Relaxed point defects in NaSiSe2 (P2/m)

Each is one defect in a periodic cell, named by the atoms that it adds and removes. Nearby atoms may have rearranged, and its site needn't be the most stable one. Unless it was free, the lattice is the bulk crystal's, which may come from another functional.

One Si vacancy (Na12Se24Si11, charge -2), relaxed in r2SCAN+rVV10:
47
Lattice="6.9199 -7.3993 -0.2112 2.475 7.3993 -7.9391 4.4448 7.3993 7.7279" pbc="T T T"
Se 7.821 0.072 -6.839
Se 7.303 3.733 -6.254
Se 3.69 5.234 -6.347
Na 8.314 -1.752 -4.381
Na 8.551 1.879 -4.426
Na 8.23 5.558 -4.257
Se 5.815 -1.593 -2.228
Se 9.12 0.084 -2.208
Se 5.752 1.977 -2.224
Se 5.715 9.016 -2.229
Se 9.09 3.731 -2.086
Se 5.744 5.52 -2.147
Se 9.093 7.353 -2.095
Se 2.137 3.737 -2.046
Se 12.592 5.233 -1.965
Si 6.934 -3.599 -1.475
Si 7.038 0.177 -1.437
Se 1.551 0.054 -1.284
Si 7.021 3.719 -1.349
Si 7.026 7.299 -1.337
Si 6.963 10.776 -1.337
Na 10.596 9.316 -0.479
Na 3.559 -1.875 -0.276
Na 10.382 1.844 -0.287
Si 6.911 13.949 -0.189
Na 3.371 5.525 -0.132
Na 10.342 5.544 -0.126
Na 3.291 1.94 -0.039
Si 6.95 -3.613 0.914
Si 6.821 0.151 0.885
Si 6.826 3.731 0.989
Si 6.841 7.3 1.012
Si 6.855 10.77 0.988
Se 4.739 0.051 1.628
Se 11.727 3.594 1.599
Se 8.081 -1.61 1.654
Se 4.765 3.739 1.743
Se 8.084 1.931 1.786
Se 8.101 5.514 1.841
Se 4.763 7.347 1.754
Se 8.143 9.03 1.861
Se 1.445 2.414 2.136
Na 5.666 1.794 3.72
Na 5.358 5.604 4.04
Na 5.327 9.152 4.028
Se 9.932 2.431 5.281
Se 6.511 3.62 5.744

One Si vacancy (Na12Se24Si11, charge -4), loosely relaxed in r2SCAN+rVV10:
47
Lattice="6.9199 -7.3993 -0.2112 2.475 7.3993 -7.9391 4.4448 7.3993 7.7279" pbc="T T T"
Se 7.333 3.775 -6.283
Se 3.54 5.442 -6.227
Na 8.281 1.728 -4.509
Na 8.213 -1.749 -4.441
Na 8.228 5.519 -4.236
Se 5.733 -1.705 -2.176
Se 9.08 0.063 -2.154
Se 5.724 1.917 -2.203
Se 5.79 5.517 -2.159
Se 9.148 7.347 -2.207
Se 5.788 9.064 -2.193
Se 5.715 12.742 -2.178
Se 9.085 3.696 -2.12
Se 2.157 3.799 -2.045
Se 2.052 -0.027 -1.738
Si 6.982 -3.598 -1.449
Si 6.99 0.084 -1.435
Si 7.022 3.672 -1.357
Si 7.103 7.324 -1.371
Si 6.947 11.021 -1.387
Na 10.423 1.834 -0.325
Na 10.61 5.632 -0.217
Na 10.62 9.131 -0.239
Na 3.394 -1.916 -0.107
Na 3.368 1.896 -0.143
Na 3.429 5.551 -0.137
Si 6.95 -3.666 0.886
Si 6.817 0.092 0.897
Si 6.815 11.009 0.932
Si 6.809 3.759 0.967
Si 6.964 7.362 0.97
Se 11.65 3.591 1.514
Se 8.103 -1.682 1.673
Se 4.754 0.036 1.687
Se 8.068 1.906 1.739
Se 4.731 3.705 1.722
Se 8.193 5.5 1.737
Se 4.862 7.33 1.687
Se 8.143 9.216 1.728
Se 1.269 2.066 1.879
Se 11.031 7.388 1.909
Na 5.655 1.843 3.747
Na 5.595 5.569 3.929
Na 5.583 9.188 3.891
Se 10.146 2.141 5.484
Se 6.573 3.586 5.808
Si 4.559 7.3 7.278

One Si vacancy (Na12Se24Si11, charge -1, atomic moments summing to 0.7 μB), relaxed in r2SCAN+rVV10:
47
Lattice="6.9199 -7.3993 -0.2112 2.475 7.3993 -7.9391 4.4448 7.3993 7.7279" pbc="T T T"
Se 7.849 0.123 -6.837
Se 7.289 3.761 -6.255
Se 3.694 5.235 -6.347
Na 8.342 -1.728 -4.396
Na 8.519 1.902 -4.404
Na 8.23 5.566 -4.237
Se 5.8 -1.622 -2.247
Se 9.121 0.093 -2.21
Se 5.756 1.949 -2.223
Se 5.749 5.508 -2.153
Se 5.716 9.018 -2.232
Se 9.098 3.738 -2.083
Se 9.095 7.356 -2.083
Se 2.143 3.753 -2.049
Se 12.592 5.242 -1.945
Si 6.94 -3.593 -1.489
Si 7.038 0.149 -1.442
Si 7.02 3.706 -1.353
Se 1.551 0.083 -1.286
Si 7.019 7.295 -1.333
Si 6.961 10.773 -1.331
Na 10.563 9.333 -0.47
Na 3.556 -1.86 -0.286
Na 10.39 1.852 -0.284
Si 6.924 13.948 -0.186
Na 3.32 1.96 -0.063
Na 3.386 5.535 -0.148
Na 10.335 5.56 -0.101
Si 6.929 -3.615 0.896
Si 6.826 0.133 0.881
Si 6.828 3.71 0.986
Si 6.833 7.288 1.016
Si 6.86 10.762 0.993
Se 4.742 0.058 1.634
Se 11.728 3.61 1.602
Se 8.079 -1.652 1.654
Se 4.758 3.746 1.744
Se 8.087 1.904 1.789
Se 4.749 7.343 1.758
Se 8.085 5.495 1.851
Se 8.132 9.018 1.877
Se 1.409 2.354 2.085
Na 5.673 1.801 3.73
Na 5.355 5.619 4.05
Na 5.356 9.166 4.006
Se 9.953 2.39 5.304
Se 6.511 3.635 5.745

One Se vacancy (Na12Se23Si12, charge +2), relaxed in r2SCAN+rVV10:
47
Lattice="6.9199 -7.3993 -0.2112 2.475 7.3993 -7.9391 4.4448 7.3993 7.7279" pbc="T T T"
Se 7.245 0.041 -6.201
Se 7.31 3.684 -6.248
Se 3.543 5.373 -6.025
Na 8.112 -1.866 -4.205
Na 8.418 1.894 -4.231
Na 8.204 5.596 -4.182
Se 5.826 1.899 -2.323
Se 9.108 -0.022 -2.218
Se 5.772 5.559 -2.234
Se 5.738 9.208 -2.173
Se 2.332 3.674 -2.091
Se 9.12 3.731 -2.118
Se 9.1 7.408 -2.107
Se 12.676 5.553 -1.772
Se 5.797 -1.859 -1.643
Si 7.277 -3.879 -1.43
Si 7.102 0.184 -1.357
Si 7.033 3.738 -1.406
Si 7.023 7.369 -1.368
Si 7.06 10.918 -1.268
Na 10.351 1.843 -0.324
Na 3.679 1.852 -0.26
Na 10.37 9.257 -0.332
Na 3.525 5.562 -0.196
Na 10.145 5.544 -0.134
Na 3.287 -1.863 0.025
Si 13.378 6.687 0.385
Si 6.513 -2.978 0.521
Si 6.752 3.736 0.94
Si 6.832 0.248 0.967
Si 6.761 7.334 0.969
Si 6.807 10.848 1.047
Se 11.645 3.638 1.539
Se 8.069 -1.657 1.556
Se 4.754 0.044 1.692
Se 4.67 3.693 1.679
Se 4.683 7.372 1.709
Se 8.076 2.003 1.824
Se 7.994 5.527 1.821
Se 8.084 9.081 1.86
Na 5.611 5.505 3.726
Na 5.675 9.177 3.698
Na 5.632 1.859 3.774
Se 10.305 1.833 5.524
Se 6.75 7.364 5.715
Se 6.584 3.716 5.794
Si 4.768 7.549 6.569

One Se vacancy (Na12Se23Si12, charge -2), loosely relaxed in r2SCAN+rVV10:
47
Lattice="6.9199 -7.3993 -0.2112 2.475 7.3993 -7.9391 4.4448 7.3993 7.7279" pbc="T T T"
Si 9.53 0.09 -6.768
Se 7.396 3.718 -6.293
Se 3.68 5.332 -5.975
Na 8.079 1.836 -4.305
Na 8.206 5.547 -4.277
Na 8.159 -1.872 -4.227
Se 12.69 5.513 -2.371
Se 5.76 -1.852 -2.167
Se 9.03 0.039 -2.187
Se 5.673 1.872 -2.183
Se 9.021 3.703 -2.162
Se 5.71 5.574 -2.243
Se 9.075 7.391 -2.168
Se 5.729 9.224 -2.219
Se 2.203 3.712 -1.973
Si 6.958 0.019 -1.4
Si 6.941 3.716 -1.428
Si 7 7.385 -1.426
Si 7.008 11.068 -1.385
Si 7.101 -3.675 -1.216
Na 10.345 1.84 -0.35
Na 10.427 5.538 -0.338
Na 10.502 9.241 -0.285
Na 3.482 -1.896 -0.088
Na 3.368 5.574 -0.128
Na 3.183 1.863 0.038
Si 6.787 0.08 0.929
Si 6.742 3.741 0.901
Si 6.807 7.379 0.903
Si 6.834 11.029 0.943
Si 7.172 -3.815 1.152
Se 11.67 3.628 1.488
Se 11.727 7.322 1.463
Se 8.12 -1.58 1.75
Se 4.709 0.042 1.711
Se 8.035 1.962 1.679
Se 4.688 3.733 1.714
Se 8.042 5.536 1.694
Se 4.745 7.384 1.681
Se 8.096 9.156 1.681
Na 5.68 1.854 3.727
Na 5.636 5.562 3.791
Na 5.638 9.222 3.816
Se 10.279 1.848 5.649
Se 6.605 3.657 5.776
Se 6.632 7.366 5.815
Si 4.596 7.37 6.746

One Se vacancy (Na12Se23Si12, charge -1, atomic moments summing to 0.5 μB), loosely relaxed in r2SCAN+rVV10:
47
Lattice="6.9199 -7.3993 -0.2112 2.475 7.3993 -7.9391 4.4448 7.3993 7.7279" pbc="T T T"
Si 9.466 0.094 -6.879
Se 7.305 -0.017 -6.237
Se 7.312 3.697 -6.243
Se 3.679 5.447 -5.987
Na 8.18 -1.855 -4.205
Na 8.105 1.849 -4.219
Na 8.201 5.542 -4.229
Se 12.696 5.541 -2.374
Se 5.766 -1.857 -2.179
Se 9.053 0.023 -2.162
Se 5.695 1.861 -2.181
Se 5.732 5.559 -2.206
Se 9.078 7.395 -2.153
Se 5.737 9.239 -2.191
Se 9.05 3.704 -2.146
Se 2.189 3.706 -1.953
Si 6.978 0.012 -1.395
Si 6.972 3.699 -1.404
Si 7.005 7.393 -1.4
Si 7.017 11.086 -1.383
Si 7.062 -3.699 -1.294
Na 10.354 1.85 -0.326
Na 10.415 5.56 -0.329
Na 10.445 9.239 -0.3
Na 3.473 -1.891 -0.115
Na 3.423 5.565 -0.124
Na 3.289 1.844 -0.021
Si 6.793 0.012 0.934
Si 6.768 3.713 0.924
Si 6.804 7.394 0.929
Si 6.833 11.078 0.946
Si 6.996 -3.812 1.048
Se 11.673 3.684 1.494
Se 8.1 -1.746 1.735
Se 4.718 -0.002 1.712
Se 8.042 1.889 1.702
Se 4.707 3.712 1.718
Se 8.056 5.541 1.713
Se 4.74 7.399 1.704
Se 8.087 9.205 1.713
Na 5.674 1.844 3.736
Na 5.658 5.554 3.772
Na 5.651 9.239 3.786
Se 10.238 1.843 5.602
Se 6.61 3.67 5.777
Se 6.637 7.38 5.787
Si 4.592 7.395 6.657

One interstitial Si atom (Na12Se24Si13, charge +2), loosely relaxed in r2SCAN+rVV10:
49
Lattice="6.9199 -7.3993 -0.2112 2.475 7.3993 -7.9391 4.4448 7.3993 7.7279" pbc="T T T"
Si 7.963 0.623 -6.929
Se 7.669 2.996 -6.573
Si 3.307 7.496 -6.451
Se 3.858 5.409 -5.595
Na 8.222 -1.875 -4.178
Na 8.266 5.469 -4.181
Na 8.244 1.772 -3.996
Se 12.399 5.537 -2.522
Se 9.136 7.425 -2.266
Se 9.246 -0.084 -2.153
Se 5.866 1.787 -2.19
Se 2.398 3.482 -2.2
Se 5.828 5.565 -2.23
Se 5.953 -1.946 -2.072
Se 9.136 3.695 -2.145
Se 5.806 9.326 -2.114
Si 7.302 -3.827 -1.531
Si 7.18 -0.039 -1.393
Si 7.067 3.695 -1.389
Si 7.08 7.422 -1.423
Si 6.995 11.275 -1.419
Se 1.417 0.034 -0.736
Na 10.005 9.432 -0.635
Na 10.399 1.884 -0.331
Na 10.191 5.599 -0.265
Na 3.715 1.777 -0.203
Na 3.588 5.462 -0.218
Na 3.631 -2.07 -0.121
Si 7.364 -3.852 0.841
Si 6.902 -0.034 0.913
Si 6.814 3.669 0.932
Si 6.852 7.401 0.898
Si 6.853 11.232 0.94
Se 11.693 3.849 1.418
Se 4.724 3.602 1.63
Se 4.761 7.434 1.613
Se 8.094 9.337 1.616
Se 8.204 -1.871 1.729
Se 4.817 -0.245 1.661
Se 8.091 1.827 1.763
Se 8.008 5.518 1.775
Se 10.861 7.304 2.126
Se 1.724 2.052 2.371
Na 5.623 9.303 3.526
Na 5.336 5.548 3.575
Na 5.638 1.852 3.699
Se 10.154 2.082 5.187
Se 6.534 4.011 5.59
Si 10.506 0.159 6.428

One interstitial Si atom (Na12Se24Si13, charge +4), relaxed in r2SCAN+rVV10:
49
Lattice="6.9199 -7.3993 -0.2112 2.475 7.3993 -7.9391 4.4448 7.3993 7.7279" pbc="T T T"
Si 9.299 -0.22 -7.115
Se 7.355 0.09 -6.217
Se 6.968 3.732 -5.958
Se 3.689 5.497 -6.038
Na 8.242 -1.823 -4.282
Na 8.164 1.9 -4.105
Na 8.295 5.554 -4.01
Se 5.824 5.563 -2.411
Se 9.158 -0.004 -2.303
Se 5.794 1.842 -2.295
Se 12.655 5.579 -2.329
Se 5.826 -1.849 -2.243
Se 5.753 9.244 -2.21
Se 9.128 3.68 -2.07
Se 9.127 7.381 -2.01
Si 7.117 0.017 -1.508
Si 7.006 3.734 -1.533
Si 7.016 7.408 -1.394
Si 7.031 11.084 -1.406
Si 6.786 -3.682 -1.202
Se 2.215 3.703 -1.161
Na 3.887 5.942 -0.472
Na 3.809 1.396 -0.309
Na 10.417 1.888 -0.305
Na 10.302 9.284 -0.276
Na 3.417 -1.914 -0.201
Na 10.35 5.556 -0.208
Si 6.866 0.155 0.813
Si 6.833 3.772 0.799
Si 6.69 7.406 0.938
Si 6.791 11.036 0.925
Si 6.465 -3.66 1.115
Si 2.465 3.771 1.109
Se 11.669 3.72 1.556
Se 4.914 -0.153 1.733
Se 8.004 1.983 1.743
Se 4.614 7.344 1.746
Se 8.036 -1.898 1.827
Se 4.599 3.512 1.809
Se 7.901 5.541 1.802
Se 8.007 9.188 1.76
Se 8.058 -5.301 1.86
Na 5.605 9.198 3.662
Na 5.574 5.535 3.796
Na 5.75 1.705 3.886
Se 10.239 1.881 5.538
Se 6.651 7.436 5.632
Se 6.609 3.695 5.729
Si 4.618 7.402 6.468

One interstitial Si atom (Na12Se24Si13, charge -2), relaxed in r2SCAN+rVV10:
49
Lattice="6.9199 -7.3993 -0.2112 2.475 7.3993 -7.9391 4.4448 7.3993 7.7279" pbc="T T T"
Si 9.15 -0.245 -7.09
Se 7.153 3.634 -6.263
Se 3.565 5.394 -6.022
Se 3.511 8.853 -6.03
Na 8.033 1.832 -4.291
Na 8.144 5.56 -4.304
Na 8.032 -1.928 -4.156
Se 5.61 2.055 -2.358
Se 5.811 5.645 -2.403
Se 8.957 0.105 -2.287
Se 9.131 7.408 -2.266
Se 5.764 9.195 -2.262
Se 9.004 3.694 -2.174
Se 5.737 12.75 -2.25
Se 5.806 -1.727 -1.972
Se 2.128 3.721 -1.897
Si 6.885 0.279 -1.455
Si 6.93 3.785 -1.471
Si 7.079 7.412 -1.483
Si 7.022 11.011 -1.438
Si 7.587 -2.709 -0.708
Na 3.781 5.603 -0.503
Na 10.376 5.504 -0.438
Na 10.479 9.198 -0.432
Na 10.26 1.787 -0.338
Na 3.443 -1.844 -0.109
Na 3.313 1.838 -0.1
Si 6.812 0.248 0.868
Si 6.724 3.836 0.867
Si 6.89 7.432 0.857
Si 6.813 10.978 0.89
Si 8.537 -1.272 0.958
Si 6.837 -3.929 1.147
Se 11.657 3.608 1.434
Se 11.541 7.263 1.482
Se 4.656 3.797 1.628
Se 4.824 7.395 1.579
Se 4.74 0.06 1.699
Se 8 2.12 1.712
Se 8.089 5.591 1.65
Se 8.156 9.227 1.666
Se 8.171 -2.826 2.689
Na 5.667 1.917 3.669
Na 5.66 5.57 3.713
Na 5.35 9.253 3.911
Se 10.025 1.541 5.473
Se 6.623 3.674 5.749
Se 6.513 7.351 5.793
Si 4.372 7.312 6.464

One interstitial Si atom (Na12Se24Si13, charge -4), relaxed in r2SCAN+rVV10:
49
Lattice="6.9199 -7.3993 -0.2112 2.475 7.3993 -7.9391 4.4448 7.3993 7.7279" pbc="T T T"
Si 9.237 -0.125 -7.136
Se 7.117 3.601 -6.335
Se 3.61 5.511 -6.056
Se 3.546 9.043 -6.103
Na 8.084 1.884 -4.334
Na 8.078 -1.916 -4.237
Na 7.956 5.482 -4.22
Se 5.577 2.154 -2.603
Se 5.703 -1.921 -2.276
Se 8.75 0.108 -2.292
Se 9.117 7.337 -2.264
Se 5.734 12.79 -2.272
Se 5.755 9.168 -2.198
Se 9.068 3.623 -2.141
Se 5.854 5.57 -2.083
Se 2.155 3.791 -1.889
Si 6.567 0.19 -1.715
Si 6.981 11.033 -1.441
Si 7.015 3.595 -1.316
Si 7.112 7.423 -1.339
Si 7.511 -2.592 -0.841
Na 10.442 9.135 -0.458
Na 10.317 5.483 -0.368
Na 3.444 -1.907 -0.224
Na 3.818 5.519 -0.187
Na 3.316 1.839 -0.141
Na 9.993 1.674 0.023
Si 6.446 0.423 0.567
Si 8.325 -0.965 0.714
Si 6.748 2.747 0.899
Si 6.82 11.086 0.881
Si 7.028 7.474 0.993
Si 6.8 -3.778 1.059
Se 11.671 3.641 1.429
Se 11.637 7.3 1.427
Se 4.546 -0.095 1.676
Se 4.791 3.597 1.657
Se 8.322 5.862 1.717
Se 4.927 7.393 1.709
Se 8.162 9.414 1.695
Se 8.382 2.545 2.406
Se 8.018 -2.492 2.544
Na 6.124 5.4 3.5
Na 5.709 1.764 3.686
Na 5.379 9.287 3.89
Se 10.09 1.586 5.506
Se 6.556 7.34 5.709
Se 6.582 3.617 5.761
Si 4.428 7.319 6.419

One interstitial Si atom (Na12Se24Si13, charge +3, atomic moments summing to 0.6 μB), relaxed in r2SCAN+rVV10:
49
Lattice="6.9199 -7.3993 -0.2112 2.475 7.3993 -7.9391 4.4448 7.3993 7.7279" pbc="T T T"
Si 9.232 -0.128 -7.046
Se 7.213 0.041 -6.229
Se 10.433 1.917 -6.124
Se 6.956 3.727 -5.96
Se 3.615 5.53 -5.979
Na 8.138 -1.821 -4.248
Na 8.14 1.827 -4.142
Na 8.254 5.589 -4.077
Se 5.866 5.555 -2.363
Se 12.655 5.556 -2.396
Se 5.825 1.858 -2.302
Se 5.787 -1.858 -2.192
Se 9.12 -0.036 -2.241
Se 9.194 3.67 -2.195
Se 5.764 9.236 -2.212
Se 9.153 7.402 -2.086
Si 7.102 3.721 -1.539
Si 7.074 0.015 -1.446
Si 7.061 7.418 -1.406
Si 7.011 11.091 -1.393
Si 6.78 -3.7 -1.18
Se 2.192 3.697 -1.137
Na 3.825 1.441 -0.357
Na 3.9 5.909 -0.426
Na 10.42 1.875 -0.332
Na 10.387 5.53 -0.303
Na 10.306 9.279 -0.288
Na 3.359 -1.882 -0.109
Si 6.96 3.743 0.79
Si 6.795 0.117 0.878
Si 6.774 7.413 0.928
Si 6.778 11.074 0.942
Si 6.465 -3.689 1.127
Si 2.502 3.718 1.175
Se 11.648 3.703 1.556
Se 8.069 1.902 1.727
Se 4.756 3.622 1.683
Se 4.706 7.375 1.735
Se 8.043 9.232 1.745
Se 7.98 -1.872 1.808
Se 4.792 -0.059 1.76
Se 8.032 5.557 1.753
Na 5.633 9.22 3.697
Na 5.746 1.793 3.838
Na 5.646 5.542 3.774
Se 10.216 1.879 5.539
Se 6.6 7.429 5.694
Se 6.603 3.713 5.774
Si 4.554 7.378 6.517

One interstitial Si atom (Na12Se24Si13, charge -1, atomic moments summing to 0.5 μB), relaxed in r2SCAN+rVV10:
49
Lattice="6.9199 -7.3993 -0.2112 2.475 7.3993 -7.9391 4.4448 7.3993 7.7279" pbc="T T T"
Si 9.165 -0.252 -7.072
Se 7.2 3.632 -6.24
Se 3.568 5.377 -6.002
Se 3.559 8.845 -6.016
Na 8.075 1.809 -4.27
Na 8.158 5.566 -4.272
Na 8.063 -1.92 -4.167
Se 5.644 2.038 -2.382
Se 5.795 5.633 -2.428
Se 5.74 9.216 -2.288
Se 9.011 0.093 -2.224
Se 9.03 3.705 -2.204
Se 9.096 7.416 -2.221
Se 5.729 12.777 -2.231
Se 5.842 -1.721 -1.956
Se 2.174 3.687 -1.943
Si 6.92 0.296 -1.468
Si 6.954 3.793 -1.503
Si 7.027 7.422 -1.49
Si 7.006 11.022 -1.429
Si 7.576 -2.837 -0.794
Na 3.786 5.549 -0.503
Na 10.344 1.862 -0.397
Na 10.372 5.531 -0.417
Na 10.438 9.204 -0.389
Na 3.437 -1.854 -0.102
Na 3.342 1.797 -0.122
Si 6.746 3.848 0.838
Si 6.772 7.427 0.845
Si 8.359 -1.344 0.878
Si 6.842 0.386 0.856
Si 6.773 10.986 0.901
Si 6.862 -3.985 1.138
Se 11.622 3.633 1.455
Se 11.564 7.283 1.508
Se 4.678 3.757 1.596
Se 8.029 5.631 1.648
Se 4.689 7.383 1.587
Se 4.819 0.045 1.707
Se 8.069 2.163 1.715
Se 8.044 9.191 1.701
Se 8.226 -2.783 2.643
Na 5.678 1.923 3.701
Na 5.632 5.55 3.718
Na 5.326 9.233 3.894
Se 10.048 1.597 5.556
Se 6.61 3.677 5.773
Se 6.519 7.344 5.784
Si 4.389 7.326 6.485

One interstitial Si atom (Na12Se24Si13, charge -3, atomic moments summing to 0.5 μB), loosely relaxed in r2SCAN+rVV10:
49
Lattice="6.9199 -7.3993 -0.2112 2.475 7.3993 -7.9391 4.4448 7.3993 7.7279" pbc="T T T"
Si 9.227 -0.156 -7.097
Se 7.174 3.613 -6.265
Se 3.582 9 -6.076
Se 3.617 5.481 -6.036
Na 8.151 1.849 -4.282
Na 8.154 -1.905 -4.212
Na 8.083 5.519 -4.222
Se 5.627 2.128 -2.622
Se 12.643 5.408 -2.47
Se 5.713 -1.911 -2.331
Se 9.102 3.657 -2.178
Se 5.844 5.563 -2.159
Se 9.104 7.366 -2.226
Se 5.742 9.196 -2.23
Se 8.808 0.109 -2.138
Se 2.18 3.765 -1.902
Si 6.581 0.186 -1.704
Si 7.041 3.637 -1.361
Si 7.067 7.429 -1.374
Si 6.976 11.045 -1.432
Si 7.432 -2.75 -0.921
Na 10.417 9.151 -0.395
Na 10.313 5.511 -0.335
Na 3.451 -1.902 -0.203
Na 3.816 5.489 -0.221
Na 3.331 1.822 -0.136
Na 10.076 1.806 -0.04
Si 8.117 -1.042 0.57
Si 6.441 0.552 0.572
Si 6.794 2.871 0.881
Si 6.809 11.063 0.896
Si 6.917 7.441 0.951
Si 6.827 -3.864 1.054
Se 11.671 3.674 1.467
Se 11.636 7.307 1.498
Se 4.797 3.6 1.642
Se 4.608 -0.09 1.693
Se 8.179 5.779 1.654
Se 4.801 7.394 1.681
Se 8.095 9.339 1.717
Se 8.162 -2.497 2.411
Se 8.406 2.49 2.381
Na 6.003 5.442 3.547
Na 5.743 1.801 3.704
Na 5.356 9.267 3.88
Se 10.096 1.616 5.581
Se 6.549 7.35 5.733
Se 6.582 3.639 5.785
Si 4.425 7.32 6.457

One interstitial Se atom (Na12Se25Si12, charge +2), relaxed in r2SCAN+rVV10:
49
Lattice="6.9199 -7.3993 -0.2112 2.475 7.3993 -7.9391 4.4448 7.3993 7.7279" pbc="T T T"
Si 9.166 0 -6.957
Se 10.399 1.888 -6.156
Se 7.214 4.073 -6.219
Se 3.504 5.542 -5.929
Na 7.859 -1.952 -4.335
Na 7.758 2.043 -4.302
Na 8.408 5.644 -4.096
Se 8.879 0.113 -2.608
Se 5.768 5.641 -2.259
Se 5.898 9.23 -2.282
Se 5.602 -1.834 -2.187
Se 5.544 1.895 -2.076
Se 2.049 3.747 -2.057
Se 8.923 3.706 -2.13
Se 9.242 7.38 -2.01
Se 2.134 0.129 -1.829
Si 6.935 0.03 -1.576
Si 6.93 -3.649 -1.43
Si 6.866 3.739 -1.368
Si 7.117 7.413 -1.449
Si 7.084 11.07 -1.409
Na 10.443 1.799 -0.795
Na 3.221 5.815 -0.701
Na 10.396 5.413 -0.307
Na 10.394 9.375 -0.185
Na 3.318 -1.665 -0.053
Na 3.243 2.073 -0.032
Si 7.099 0.036 0.751
Si 6.785 -3.628 0.9
Si 7.01 7.389 0.886
Si 6.822 11.044 0.915
Si 6.659 3.74 0.99
Se 8.38 1.842 1.324
Se 11.635 3.39 1.377
Se 4.593 4.94 1.498
Se 11.521 7.395 1.472
Se 8.176 -1.839 1.613
Se 4.796 7.41 1.578
Se 5.016 0.154 1.782
Se 8.095 5.492 1.788
Se 8.105 9.241 1.812
Se 5.093 2.503 2.411
Na 5.677 9.22 3.801
Na 7.545 1.868 4.046
Na 5.933 5.613 3.972
Se 10.138 1.844 5.599
Se 3.322 5.509 5.744
Se 6.725 3.785 5.923
Si 4.492 7.386 6.605

One interstitial Se atom (Na12Se25Si12, charge -2), loosely relaxed in r2SCAN+rVV10:
49
Lattice="6.9199 -7.3993 -0.2112 2.475 7.3993 -7.9391 4.4448 7.3993 7.7279" pbc="T T T"
Si 9.281 -0.287 -7.041
Se 7.546 3.738 -6.216
Se 3.756 8.704 -6.146
Se 3.591 5.285 -5.992
Na 8.483 1.894 -4.334
Na 8.677 5.626 -4.339
Na 8.017 -1.937 -4.169
Se 5.699 1.939 -2.473
Se 9.043 0.041 -2.324
Se 5.743 5.645 -2.338
Se 5.744 9.203 -2.263
Se 8.981 3.741 -2.127
Se 9.125 7.456 -2.15
Se 5.863 -1.921 -1.955
Se 2.274 3.674 -2.005
Si 6.974 0.155 -1.527
Si 6.888 3.756 -1.486
Si 7.033 7.403 -1.44
Si 6.977 11.044 -1.428
Si 7.29 -3.706 -1.062
Na 10.268 1.819 -0.394
Na 10.342 5.54 -0.352
Na 3.496 5.637 -0.316
Na 3.474 1.791 -0.21
Na 10.491 9.286 -0.237
Na 3.505 -1.895 -0.046
Si 6.775 0.287 0.762
Si 6.634 3.801 0.836
Si 6.787 7.383 0.882
Si 6.759 10.955 0.899
Se 8.221 -1.298 1.336
Si 7.303 -3.705 1.358
Se 11.605 3.612 1.452
Se 11.66 7.305 1.493
Se 4.719 7.402 1.635
Se 4.767 0.051 1.656
Se 7.973 2.095 1.659
Se 4.568 3.764 1.652
Se 7.991 5.562 1.683
Se 8.054 9.167 1.708
Se 8.594 -3.604 3.252
Na 5.601 1.894 3.678
Na 5.579 5.513 3.697
Na 5.581 9.214 3.795
Se 10.186 -1.905 5.467
Se 6.621 7.304 5.718
Se 10.329 1.873 5.798
Se 6.592 3.668 5.794
Si 4.569 7.274 6.561

One interstitial Se atom (Na12Se25Si12, charge -4), loosely relaxed in r2SCAN+rVV10:
49
Lattice="6.9199 -7.3993 -0.2112 2.475 7.3993 -7.9391 4.4448 7.3993 7.7279" pbc="T T T"
Si 9.245 -0.076 -6.954
Se 6.893 3.489 -6.347
Se 3.611 5.491 -6.027
Se 3.536 8.97 -5.797
Na 8.057 5.396 -4.292
Na 7.752 1.792 -4.204
Na 8.077 -1.947 -4.132
Se 5.434 4.524 -3.089
Se 9.174 0.015 -2.39
Se 12.693 5.51 -2.324
Se 8.996 7.381 -2.292
Se 5.745 9.398 -2.274
Se 8.97 3.609 -2.219
Se 5.881 -1.99 -1.879
Se 5.869 1.369 -1.874
Se 2.108 3.63 -1.792
Si 6.798 3.51 -1.658
Si 6.866 7.387 -1.455
Si 7.039 11.05 -1.366
Si 6.976 -3.898 -0.994
Si 7.421 -0.386 -1.032
Na 4.335 5.793 -0.834
Na 10.269 5.496 -0.488
Na 10.357 1.805 -0.424
Na 10.255 9.094 -0.424
Na 3.528 -1.822 -0.049
Na 3.473 1.861 -0.008
Se 8.891 -2.128 0.343
Si 6.766 3.935 0.694
Si 6.871 7.65 0.851
Si 6.873 11.028 0.982
Si 7.053 0.272 1.182
Si 6.709 -3.753 1.383
Se 11.676 3.67 1.433
Se 11.575 7.245 1.44
Se 8.132 2.3 1.629
Se 8.074 5.716 1.554
Se 4.782 3.816 1.656
Se 4.798 7.449 1.658
Se 4.902 0.063 1.755
Se 8.083 9.348 2.03
Se 8.462 -0.957 2.48
Na 5.672 1.952 3.744
Na 5.753 5.607 3.687
Na 5.577 9.242 3.782
Se 10.165 1.744 5.538
Se 6.634 3.738 5.784
Se 6.578 7.402 5.843
Si 4.488 7.374 6.6
